Relaxed surfaces of NiMgO3 (P-31c)

Miller indices refer to the conventional cell with roughly a = 4.9 Å, c = 18.0 Å. A slab's termination, or an adsorbate's site, needn't be the most stable one. Unless it was free, the lattice is the bulk crystal's, which may come from another functional.

A (0001) slab (8 Mg, 8 Ni and 24 O atoms), relaxed in r2SCAN+rVV10 with the first 20 atoms held:
40
Lattice="4.8593 0 0 -2.4296 4.2083 0 0 0 31.6034" pbc="T T F"
Mg 0 2.806 11.642
O 1.505 0.136 12.482
O 3.989 1.235 12.482
O 1.795 2.837 12.482
Ni 0 0 13.535
Ni 2.43 1.403 13.535
O 3.354 0.136 14.588
O 0.87 1.235 14.588
O 3.064 2.837 14.588
Mg 0 2.806 15.428
Mg 0 0 16.176
O -0.826 1.589 17.001
O 1.467 2.699 17.001
O -0.641 4.129 17.001
Ni 2.43 1.403 17.952
Ni 0 2.806 18.133
O 3.071 0.079 19.084
O 0.963 1.509 19.084
O 3.255 2.62 19.084
Mg 0 0 19.91
O 1.908 0.026 7.925
O 3.882 1.639 7.925
O 1.498 2.543 7.925
Mg 0 0 8.013
Ni 0 2.806 8.929
Ni 2.43 1.403 9.021
O 0.787 1.495 9.994
O -1.528 2.78 9.994
O 0.742 4.142 9.994
Mg 0 0 10.975
Mg 2.43 1.403 20.582
O -0.73 1.341 21.553
O 1.633 2.906 21.553
O -0.904 4.17 21.553
Ni 0 2.806 22.532
Ni 0 0 22.62
O 0.524 1.428 23.627
Mg 2.43 1.403 23.597
O -1.455 3.041 23.627
O 0.931 3.948 23.627

A (11-20) slab (40 Mg, 40 Ni and 120 O atoms), relaxed in r2SCAN+rVV10:
200
Lattice="8.4165 0 0 0 18.031 0 0 0 25.9646" pbc="T T F"
O 3.252 2.93 7.292
O 0.099 4.167 7.322
O 2.369 7.651 7.315
O 5.418 8.403 7.341
O 5.164 11.945 7.292
O 8.318 13.183 7.322
O 6.048 16.666 7.315
O 2.998 17.419 7.341
O 5.765 3.451 7.496
O 8.301 7.865 7.522
O 2.651 12.467 7.496
O 0.116 16.881 7.522
Mg 4.054 1.148 7.785
Mg 1.106 6.062 7.805
Mg 4.363 10.164 7.785
Mg 7.311 15.078 7.805
Mg 1.42 2.873 8.053
Ni 4.256 4.17 8.146
Mg 4.103 7.092 8.106
Mg 6.996 11.888 8.053
Ni 4.161 13.186 8.146
Mg 4.314 16.108 8.106
Ni 7.007 4.544 8.237
Ni 1.291 8.818 8.165
Ni 6.916 8.88 8.235
Ni 1.409 13.559 8.237
Ni 7.125 17.834 8.165
Ni 1.501 17.895 8.235
O 0.071 1.009 8.617
O 8.345 10.024 8.617
O 2.832 5.304 8.747
O 5.416 5.523 8.665
O 5.584 14.32 8.747
O 3 14.539 8.665
O 5.704 0.885 8.928
O 2.713 9.9 8.928
O 2.558 1.117 9.079
O 5.858 10.132 9.079
O 8.15 5.696 9.191
O 0.267 14.711 9.191
O 7.169 3.468 9.696
O 1.53 7.893 9.673
O 1.247 12.483 9.696
O 6.887 16.908 9.673
O 4.025 3.463 9.755
O 6.812 8.015 9.807
O 4.392 12.478 9.755
O 1.604 17.03 9.807
O 1.31 3.454 9.947
O 4.28 7.95 9.918
O 7.107 12.47 9.947
O 4.136 16.966 9.918
Mg 0.058 1.815 10.443
Mg 8.358 10.831 10.443
Mg 5.593 2.531 10.487
Ni 2.748 4.509 10.534
Mg 5.562 6.35 10.496
Ni 2.8 8.898 10.526
Mg 2.823 11.546 10.487
Ni 5.669 13.524 10.534
Mg 2.855 15.365 10.496
Ni 5.616 17.914 10.526
Ni 2.828 0.092 10.608
Ni 8.371 4.525 10.6
Mg 8.402 7.123 10.591
Ni 5.589 9.107 10.608
Ni 0.046 13.541 10.6
Mg 0.014 16.139 10.591
O 4.313 1.024 11.196
O 1.334 5.549 11.22
O 4.103 10.04 11.196
O 7.083 14.565 11.22
O 6.859 1.028 11.303
O 1.557 10.043 11.303
O 1.518 1.023 11.545
O 4.019 5.576 11.47
O 7.118 5.56 11.452
O 6.898 10.039 11.545
O 1.298 14.576 11.452
O 4.397 14.592 11.47
O 8.222 3.444 12.07
O 2.937 3.475 12.108
O 2.613 7.989 12.149
O 5.718 7.951 12.057
O 0.194 12.46 12.07
O 5.479 12.491 12.108
O 2.698 16.967 12.057
O 5.804 17.004 12.149
O 5.535 3.465 12.309
O 2.881 12.48 12.309
O 0.072 7.976 12.352
O 8.344 16.991 12.352
Ni 7.017 0.103 12.952
Mg 4.196 1.883 12.977
Mg 1.369 2.617 12.956
Ni 4.171 4.508 12.982
Ni 6.954 4.508 12.982
Mg 1.369 6.398 13.008
Mg 4.196 7.133 12.988
Ni 7.017 8.912 13.012
Ni 1.4 9.119 12.952
Mg 4.22 10.898 12.977
Mg 7.047 11.633 12.956
Ni 1.463 13.523 12.982
Ni 4.246 13.523 12.982
Mg 7.047 15.414 13.008
Mg 4.22 16.148 12.988
Ni 1.4 17.928 13.012
O 0.072 1.04 13.612
O 8.344 10.055 13.612
O 5.535 5.551 13.656
O 2.881 14.566 13.656
O 2.613 1.027 13.816
O 5.804 10.042 13.816
O 5.718 1.064 13.907
O 2.937 5.54 13.857
O 8.222 5.571 13.895
O 2.698 10.08 13.907
O 0.194 14.587 13.895
O 5.479 14.556 13.857
O 1.518 7.992 14.419
O 6.898 17.008 14.419
O 4.019 3.439 14.495
O 7.118 3.455 14.513
O 1.298 12.471 14.513
O 4.397 12.455 14.495
O 1.334 3.466 14.744
O 6.859 7.988 14.661
O 7.083 12.482 14.744
O 1.557 17.003 14.661
O 4.313 7.991 14.768
O 4.103 17.007 14.768
Ni 2.8 0.117 15.439
Mg 8.402 1.892 15.373
Ni 2.748 4.507 15.43
Ni 8.371 4.49 15.365
Ni 2.828 8.924 15.357
Ni 5.616 9.133 15.439
Mg 0.014 10.908 15.373
Ni 0.046 13.506 15.365
Ni 5.669 13.522 15.43
Ni 5.589 17.939 15.357
Mg 5.562 2.666 15.468
Mg 5.593 6.485 15.477
Mg 0.058 7.2 15.521
Mg 2.855 11.681 15.468
Mg 2.823 15.5 15.477
Mg 8.358 16.216 15.521
O 4.28 1.065 16.046
O 1.31 5.561 16.017
O 4.136 10.081 16.046
O 7.107 14.577 16.017
O 6.812 1.001 16.158
O 4.025 5.553 16.209
O 1.604 10.016 16.158
O 4.392 14.568 16.209
O 1.53 1.123 16.292
O 7.169 5.548 16.268
O 6.887 10.138 16.292
O 1.247 14.563 16.268
O 8.15 3.32 16.774
O 0.267 12.335 16.774
O 2.558 7.899 16.885
O 5.858 16.914 16.885
O 5.704 8.131 17.036
O 2.713 17.146 17.036
O 2.832 3.711 17.218
O 5.584 12.727 17.218
O 5.416 3.492 17.3
O 0.071 8.007 17.347
O 3 12.508 17.3
O 8.345 17.022 17.347
Ni 6.916 0.136 17.729
Ni 7.007 4.472 17.727
Ni 1.501 9.152 17.729
Ni 1.409 13.487 17.727
Ni 1.291 0.197 17.799
Ni 4.256 4.845 17.818
Ni 7.125 9.213 17.799
Ni 4.161 13.861 17.818
Mg 4.103 1.923 17.859
Mg 1.42 6.143 17.911
Mg 4.314 10.939 17.859
Mg 6.996 15.158 17.911
Mg 1.106 2.954 18.159
Mg 4.054 7.867 18.18
Mg 7.311 11.969 18.159
Mg 4.363 16.883 18.18
O 8.301 1.15 18.442
O 0.116 10.166 18.442
O 5.765 5.564 18.469
O 2.651 14.58 18.469
O 5.418 0.612 18.623
O 2.369 1.365 18.649
O 0.099 4.848 18.642
O 2.998 9.628 18.623
O 6.048 10.38 18.649
O 8.318 13.864 18.642
O 3.252 6.086 18.673
O 5.164 15.101 18.673

A (2-1-11) slab (40 Mg, 40 Ni and 120 O atoms), relaxed in r2SCAN+rVV10:
200
Lattice="8.4165 0 0 4.2083 18.194 0 0 0 26.3835" pbc="T T F"
O 7.384 0.535 6.695
O 10.15 7.709 7.114
Mg 4.747 17.785 7.207
O 6.633 4.013 7.308
O 6.727 7.229 7.464
Ni 10.504 17.567 7.478
O 5.067 0.585 7.615
Mg 6.426 2.058 7.644
O 4.267 7.322 7.613
O 6.957 14.91 7.631
Mg 5.524 5.64 7.699
O 4.39 13.442 7.698
O 8.169 14.244 7.689
O 9.485 11.728 7.941
Ni 8.255 4.101 8.002
Mg 8.568 7.091 7.986
O 4.258 12.114 8.107
Ni 2.449 4.077 8.314
O 9.562 5.245 8.264
O 6.929 11.836 8.307
O 1.822 0.262 8.364
Ni 2.814 8.156 8.368
O 7.083 16.171 8.377
Ni 5.565 8.212 8.461
Mg 8.309 10.297 8.584
O 10.11 16.185 8.574
O 4.21 16.352 8.577
O 4.082 4.738 8.779
Mg 2.66 11.029 8.8
O 8.079 2.631 9.021
Ni 8.352 12.767 8.983
Mg 11.463 14.528 9.013
O 2.999 2.513 9.071
O 4.136 9.283 9.069
O 9.94 9.225 9.217
Ni 5.598 12.727 9.193
Mg 4.084 0.704 9.304
O 6.912 9.151 9.405
O 5.572 2.452 9.476
Mg 8.576 15.304 9.456
Ni 5.719 17.069 9.565
Ni 11.274 17.172 9.613
Mg 1.298 1.607 9.769
O 5.758 6.988 9.76
O 2.663 7.133 9.865
O 9.773 13.643 9.868
O 7.049 13.696 9.886
O 8.494 7.076 9.971
Ni 4.186 3.445 10.142
Ni 6.92 3.414 10.245
O 4.358 13.686 10.227
O 4.323 18.144 10.287
Mg 1.308 5.476 10.382
O 8.577 11.536 10.361
Mg 4.194 6.044 10.515
O 5.446 11.466 10.533
O 6.948 18.021 10.524
O 9.89 17.995 10.557
O 2.852 11.466 10.709
Ni 7.026 7.89 10.775
Ni 9.814 8.117 10.785
O 5.541 4.431 10.944
O 11.121 15.894 10.934
O 2.887 4.425 11.05
Mg 4.228 9.806 10.987
O 5.794 15.93 11.06
O 8.234 4.422 11.166
Mg 7.06 10.577 11.184
O 8.355 15.866 11.285
Ni 9.837 12.448 11.416
O 4.002 2.267 11.5
Ni 4.208 12.41 11.535
O 7.179 2.187 11.576
O 8.336 8.928 11.56
O 1.339 2.223 11.707
Mg 6.987 14.285 11.722
O 5.806 8.884 11.75
Mg 4.206 15.015 11.804
O 2.702 8.898 11.881
Ni 9.828 16.758 11.973
Ni 7.036 16.937 12.004
O 9.92 6.771 12.074
Mg 8.441 0.519 12.182
Mg 5.531 1.231 12.185
O 6.838 6.729 12.237
O 11.249 13.359 12.29
O 4.286 6.71 12.395
Ni 2.767 3.196 12.492
Ni 8.406 3.165 12.537
O 5.447 13.326 12.518
O 8.553 13.351 12.494
O 8.513 17.809 12.73
Mg 5.615 5.045 12.836
O 9.644 11.191 12.823
Mg 8.423 5.78 12.925
O 4.383 11.152 12.85
O 11.042 17.803 12.885
O 5.741 17.802 13.03
O 7.082 11.132 13.095
Ni 2.807 7.556 13.172
Ni 5.61 7.718 13.211
O 1.334 4.142 13.289
O 6.883 15.666 13.354
O 4.034 4.122 13.533
Mg 8.41 9.494 13.458
Mg 2.801 10.228 13.548
O 9.999 15.665 13.499
O 7.189 4.083 13.561
O 4.112 15.658 13.653
Ni 8.427 12.109 13.846
O 2.969 1.947 13.865
O 8.28 1.923 13.89
Ni 5.65 12.078 13.892
O 4.131 8.564 13.989
O 5.584 1.915 14.093
O 9.995 8.545 14.146
Mg 11.302 14.043 14.198
Mg 8.392 14.755 14.201
O 6.913 8.503 14.309
Ni 5.589 16.531 14.379
Ni 11.213 16.71 14.41
O 5.715 6.376 14.503
Mg 4.21 0.259 14.58
O 2.611 6.39 14.633
Mg 1.43 0.989 14.661
O 7.078 13.051 14.676
Ni 4.209 2.864 14.849
O 8.497 6.346 14.823
O 9.654 13.087 14.808
O 4.414 13.006 14.883
Ni 6.996 2.826 14.968
O 4.27 17.602 15.098
Mg 1.357 4.697 15.199
O 8.599 10.852 15.218
O 5.529 10.849 15.334
O 6.83 17.538 15.324
Mg 4.189 5.468 15.396
O 2.876 10.843 15.439
O 9.92 17.574 15.45
Ni 7.019 7.157 15.599
Ni 9.807 7.384 15.609
O 5.564 3.808 15.675
O 11.151 15.473 15.827
O 2.97 3.808 15.85
Mg 4.222 9.23 15.869
O 5.676 15.447 15.859
O 8.256 3.737 16.022
Mg 7.109 9.798 16.002
Ni 9.913 11.86 16.139
O 8.302 15.324 16.096
O 4.058 1.588 16.156
Ni 4.23 11.829 16.241
O 8.339 8.198 16.412
O 1.367 1.578 16.498
O 7.06 1.631 16.516
O 5.754 8.14 16.518
O 2.659 8.286 16.624
Mg 7.119 13.666 16.614
Ni 9.768 16.296 16.771
Ni 6.906 16.398 16.818
O 11.261 12.822 16.908
Mg 12.465 18.164 16.928
O 1.504 6.122 16.979
Mg 4.333 14.57 17.079
Ni 2.819 2.547 17.19
O 6.893 6.049 17.167
O 4.28 5.991 17.314
O 5.418 12.761 17.313
Mg 5.37 0.746 17.37
Ni 8.481 2.507 17.401
O 8.754 12.643 17.363
Mg 5.757 4.245 17.583
O 4.335 10.536 17.604
Mg 8.524 4.977 17.799
O 8.415 17.116 17.806
O 10.931 17.283 17.809
Ni 2.852 7.062 17.922
Ni 5.602 7.118 18.015
O 6.595 15.012 18.019
O 5.542 17.296 18.006
O 1.488 3.438 18.077
O 7.271 10.029 18.119
Ni 5.967 11.197 18.069
O 4.159 3.159 18.277
O 7.348 3.546 18.443
Mg 8.265 8.183 18.398
Ni 8.578 11.173 18.382
O 0.248 1.03 18.695
O 4.027 1.832 18.686
Mg 2.893 9.634 18.684
Mg 10.407 13.216 18.739
O 1.46 0.364 18.752
O 4.15 7.952 18.77
O 11.766 14.689 18.768
O 10.106 8.045 18.92
Ni 10.538 15.901 18.905
O 10.2 11.261 19.075
Mg 7.878 15.683 19.177
O 6.683 7.565 19.27
O 9.449 14.739 19.689

A (10-13) slab (24 Mg, 24 Ni and 72 O atoms), relaxed in r2SCAN+rVV10:
120
Lattice="4.8593 0 0 2.4296 22.0114 0 0 0 25.0117" pbc="T T F"
O 6.089 11.814 6.956
O 6.377 17.627 7.719
O 5.446 20.143 7.791
Ni 4.977 12.723 7.902
Mg 2.365 10.613 7.952
O 3.998 0.882 8.084
O 3.038 3.354 8.127
O 2.926 8.684 8.104
Ni 4.915 18.493 8.231
Mg 2.334 20.912 8.161
O 3.807 14.032 8.251
O 3.955 6.155 8.379
Mg 4.768 4.158 8.47
O 4.167 11.25 8.513
O 3.937 16.989 8.506
Ni 2.464 1.739 8.589
Mg 4.642 9.23 8.837
O 3.334 19.29 8.823
O 1.42 0.205 8.903
Ni 2.438 7.09 8.918
O 0.939 2.594 9.184
O 1.467 5.49 9.2
Mg 4.832 15.448 9.27
Ni 2.445 17.702 9.271
O 5.621 13.095 9.53
O 5.717 7.819 9.573
Ni 4.853 1.06 9.705
O 1.443 10.507 9.69
Mg 4.823 20.676 9.682
Mg 2.598 13.89 9.849
O 1.83 15.925 9.767
O 5.731 18.612 9.809
Mg 2.392 3.941 10.037
Ni 4.848 6.252 9.983
O 3.269 1.945 10.18
Ni 4.874 11.525 10.248
O 6.62 21.395 10.153
O 4.199 4.628 10.538
O 3.373 7.207 10.522
O 4.026 9.941 10.674
O 3.254 12.259 10.864
O 3.946 15.09 11.041
O 3.074 17.671 11.075
Ni 2.426 10.635 11.287
O 0.655 0.965 11.471
Mg 4.897 8.371 11.513
Ni 2.428 16.011 11.535
O 4.02 20.407 11.47
Mg 4.833 18.417 11.565
O 5.508 6.334 11.721
O 1.571 3.73 11.843
O 5.818 11.618 11.812
O 6.395 14.458 11.932
Ni 2.427 21.292 11.89
Mg 2.413 1.705 11.96
O 1.808 9.026 12.01
Ni 4.856 4.661 12.317
Mg 2.432 6.963 12.286
O 5.781 16.803 12.254
O 6.322 19.752 12.362
O 3.396 0.134 12.649
Mg 2.427 12.923 12.725
Ni 4.863 15.225 12.695
O 3.937 3.083 12.757
O 3.052 10.86 13.002
O 3.324 5.428 13.08
Mg 2.446 18.181 13.052
Ni 4.862 20.606 13.122
O 3.9 8.269 13.2
O 3.288 16.156 13.169
O 4.211 13.552 13.291
Mg 4.886 1.47 13.447
Ni 2.431 3.875 13.477
Mg 4.822 11.515 13.499
O 4.205 18.921 13.54
O 3.269 21.49 13.542
Ni 2.433 9.252 13.725
O 1.785 2.215 13.936
O 0.913 4.797 13.971
O 1.605 7.627 14.147
O 5.693 9.945 14.338
O 1.486 12.679 14.49
O 5.52 15.258 14.474
Ni 4.845 8.361 14.764
O 6.45 17.942 14.832
O 5.528 20.502 14.859
Ni 4.87 13.634 15.029
Mg 2.468 15.945 14.975
O 3.987 1.274 15.203
O 3.03 3.962 15.244
Mg 2.261 5.996 15.163
O 3.417 9.38 15.322
Ni 4.866 18.826 15.307
Mg 2.466 21.222 15.33
O 4.002 12.067 15.438
O 4.097 6.791 15.481
Ni 2.414 2.184 15.741
Mg 4.886 4.438 15.742
O 3.393 14.396 15.812
O 3.921 17.292 15.828
Ni 2.421 12.796 16.093
O 3.44 19.682 16.109
O 1.525 0.596 16.189
Mg 5.077 10.656 16.174
Ni 2.396 18.147 16.422
O 0.922 2.898 16.505
O 5.552 8.636 16.499
Mg 4.951 15.728 16.542
O 5.764 13.731 16.633
Ni 4.804 1.393 16.781
O 1.052 5.854 16.76
O 1.933 11.202 16.908
O 6.681 16.532 16.884
O 5.72 19.004 16.928
Mg 4.955 20.985 16.85
Ni 4.741 7.163 17.109
Mg 2.495 9.273 17.059
O 6.703 21.755 17.22
O 3.341 2.26 17.293
O 3.629 8.072 18.056

A (0001) slab (16 Mg, 16 Ni and 48 O atoms), relaxed in r2SCAN+rVV10 with the first 42 atoms held:
80
Lattice="4.8593 0 0 -2.4296 4.2083 0 0 0 49.6345" pbc="T T F"
Mg 0 2.806 15.428
Mg 0 0 16.176
O -0.826 1.589 17.001
O 1.467 2.699 17.001
O -0.641 4.129 17.001
Ni 2.43 1.403 17.952
Ni 0 2.806 18.133
O 3.071 0.079 19.084
O 0.963 1.509 19.084
O 3.255 2.62 19.084
Mg 0 0 19.91
Mg 2.43 1.403 20.657
O -0.635 1.371 21.498
O 1.559 2.973 21.498
O -0.925 4.072 21.498
Ni 0 0 22.55
Ni 0 2.806 22.55
O 0.635 1.371 23.603
O -1.559 2.973 23.603
O 0.925 4.072 23.603
Mg 2.43 1.403 24.443
Mg 0 0 25.191
O 1.789 0.079 26.017
O 3.896 1.509 26.017
O 1.604 2.62 26.017
Ni 0 2.806 26.968
Ni 2.43 1.403 27.149
O 0.826 1.589 28.099
O -1.467 2.699 28.099
O 0.641 4.129 28.099
Mg 0 0 28.925
Mg 0 2.806 29.673
O 1.505 0.136 30.513
O 3.989 1.235 30.513
O 1.795 2.837 30.513
Ni 0 0 31.566
Ni 2.43 1.403 31.566
O 3.354 0.136 32.619
O 0.87 1.235 32.619
O 3.064 2.837 32.619
Mg 0 2.806 33.459
Mg 0 0 34.207
O 1.906 0.029 7.894
O 3.881 1.636 7.894
O 1.502 2.543 7.894
Mg 0 0 8.162
Ni 0 2.806 8.885
Ni 2.43 1.403 8.986
O 0.768 1.469 9.951
O -1.542 2.808 9.951
O 0.773 4.139 9.951
Mg 0 0 11.009
Mg 0 2.806 11.533
O 1.521 0.115 12.489
O 3.999 1.259 12.489
O 1.769 2.834 12.489
Ni 0 0 13.542
Ni 2.43 1.403 13.531
O 3.357 0.146 14.588
O 0.877 1.228 14.588
O 3.054 2.835 14.588
O -0.833 1.596 35.032
O 1.464 2.689 35.032
O -0.631 4.132 35.032
Ni 2.43 1.403 35.979
Ni 0 2.806 36.164
O 3.097 0.071 37.108
O 0.943 1.491 37.108
O 3.249 2.647 37.108
Mg 0 0 38.069
Mg 2.43 1.403 38.57
O 1.544 0.001 39.64
O 4.087 1.336 39.64
O 1.659 2.871 39.64
Ni 0 2.806 40.608
Ni 0 0 40.706
Mg 2.43 1.403 41.417
O 0.525 1.431 41.698
O -1.453 3.038 41.698
O 0.928 3.948 41.698
